Relaxed point defects in SrCaNi4 (R-3m)

Each is one defect in a periodic cell, named by the atoms that it adds and removes. Nearby atoms may have rearranged, and its site needn't be the most stable one. Unless it was free, the lattice is the bulk crystal's, which may come from another functional.

One interstitial H atom (Ca2HNi8Sr2, net moment 1 μB), relaxed in r2SCAN with the lattice free:
13
Lattice="2.5651 4.4428 0 2.5651 -4.4428 0 0 11.8476 -8.5449" pbc="T T T"
Ni 0.105 11.863 -8.511
Ca 2.67 13.344 -8.009
Ni 1.423 6.7 -6.495
Ni 2.67 8.859 -6.495
Ni 1.351 11.143 -6.495
H 2.67 10.382 -5.693
Sr 2.67 4.458 -4.802
Ni 2.67 1.496 -4.004
Sr 2.67 7.42 -3.632
Ni 1.394 0.759 -1.982
Ni 3.946 0.759 -1.982
Ni 2.67 2.969 -1.982
Ca 2.67 -1.466 -0.472
